Relaxed crystal structures

Ag2Al2TeSe3 (C2), relaxed in r2SCAN+rVV10:
{"group": "C2", "cell": {"a": 12.574, "b": 6.014, "c": 6.136, "beta": 117.73}, "sites": [["Ag", "4c", 0.1331, 0, 0.8723], ["Al", "4c", 0.129, 0.5245, 0.3891], ["Te", "2a", 0, 0.2878, 0], ["Se", "2b", 0, 0.7362, 0.5], ["Se", "4c", 0.2497, 0.2695, 0.7109]]}
